Relaxed crystal structures

Ca3Tm2Ge3O12 (Ia-3d), relaxed in r2SCAN:
{"group": "Ia-3d", "cell": {"a": 12.731}, "sites": [["Ca", "24c", 0.125, 0, 0.25], ["Tm", "16a", 0, 0, 0], ["Ge", "24d", 0.375, 0, 0.25], ["O", "96h", 0.0358, 0.0553, 0.6593]]}

Tm2Ge2O7 (Fd-3m), relaxed in r2SCAN:
{"group": "Fd-3m", "origin": 2, "cell": {"a": 9.817}, "sites": [["Tm", "16d", 0.5, 0.5, 0.5], ["Ge", "16c", 0, 0, 0], ["O", "48f", 0.3284, 0.125, 0.125], ["O", "8b", 0.375, 0.375, 0.375]]}

CaGe2O5 (P-1), relaxed in r2SCAN:
{"group": "P-1", "cell": {"a": 6.881, "b": 5.422, "c": 5.536, "alpha": 106.75, "beta": 105.21, "gamma": 101.92}, "sites": [["Ca", "2i", 0.2696, 0.1611, 0.8191], ["Ge", "1h", 0.5, 0.5, 0.5], ["Ge", "1g", 0, 0.5, 0.5], ["Ge", "2i", 0.7581, 0.1887, 0.8194], ["O", "2i", 0.7458, 0.568, 0.4298], ["O", "2i", 0.9187, 0.24, 0.143], ["O", "2i", 0.5654, 0.878, 0.7343], ["O", "2i", 0.3846, 0.5783, 0.1849], ["O", "2i", 0.0887, 0.7999, 0.3864]]}

CaGeO3 (P-1), relaxed in r2SCAN:
{"group": "P-1", "cell": {"a": 8.136, "b": 7.542, "c": 7.301, "alpha": 90.11, "beta": 94.69, "gamma": 103.48}, "sites": [["Ca", "2i", 0.2078, 0.4268, 0.7586], ["Ca", "2i", 0.2085, 0.926, 0.7613], ["Ca", "2i", 0.4876, 0.2464, 0.4695], ["Ge", "2i", 0.1815, 0.3937, 0.275], ["Ge", "2i", 0.1777, 0.9442, 0.2779], ["Ge", "2i", 0.4054, 0.7261, 0.0535], ["O", "2i", 0.4194, 0.2259, 0.7892], ["O", "2i", 0.404, 0.729, 0.8165], ["O", "2i", 0.3117, 0.476, 0.4722], ["O", "2i", 0.3081, 0.9267, 0.474], ["O", "2i", 0.0322, 0.6268, 0.73], ["O", "2i", 0.038, 0.1373, 0.725], ["O", "2i", 0.2735, 0.5032, 0.0791], ["O", "2i", 0.2614, 0.8705, 0.0814], ["O", "2i", 0.2292, 0.1802, 0.2404]]}

Tm2O3 (Ia-3), relaxed in r2SCAN:
{"group": "Ia-3", "cell": {"a": 10.385}, "sites": [["Tm", "8b", 0.25, 0.25, 0.25], ["Tm", "24d", -0.0332, 0, 0.25], ["O", "48e", 0.3912, 0.1521, 0.3799]]}

CaGe2O5 (Pbam), relaxed in SCAN:
{"group": "Pbam", "cell": {"a": 7.329, "b": 8.301, "c": 5.728}, "sites": [["Ca", "4g", 0.1355, 0.1663, 0], ["Ge", "4f", 0, 0.5, 0.2466], ["Ge", "4h", 0.3914, 0.3542, 0.5], ["O", "4e", 0, 0, 0.2915], ["O", "4g", 0.1573, 0.4449, 0], ["O", "4h", 0.1565, 0.4281, 0.5], ["O", "8i", 0.3944, 0.2076, 0.2597]]}

CaGe2O5 (Pbam), relaxed in r2SCAN:
{"group": "Pbam", "cell": {"a": 7.314, "b": 8.294, "c": 5.722}, "sites": [["Ca", "4g", 0.1352, 0.1663, 0], ["Ge", "4f", 0, 0.5, 0.2466], ["Ge", "4h", 0.3914, 0.3542, 0.5], ["O", "4e", 0, 0, 0.2918], ["O", "4g", 0.1573, 0.4448, 0], ["O", "4h", 0.1567, 0.4281, 0.5], ["O", "8i", 0.3943, 0.2074, 0.2602]]}

Ca2Ge7O16 (P-4b2), relaxed in r2SCAN:
{"group": "P-4b2", "cell": {"a": 11.372, "c": 4.651}, "sites": [["Ca", "4g", 0.3352, 0.1648, 0], ["Ge", "2d", 0, 0.5, 0.5], ["Ge", "4g", 0.1336, 0.3664, 0], ["Ge", "8i", 0.0666, 0.1875, 0.4904], ["O", "8i", 0.001, 0.3833, 0.2519], ["O", "8i", 0.1698, 0.2343, 0.2312], ["O", "8i", 0.0279, 0.2806, 0.7759], ["O", "8i", 0.1402, 0.0678, 0.6614]]}

GeO2 (Pbcn), relaxed in SCAN:
{"group": "Pbcn", "cell": {"a": 4.314, "b": 5.337, "c": 4.779}, "sites": [["Ge", "4c", 0, 0.158, 0.25], ["O", "8d", 0.2681, 0.3871, 0.4208]]}
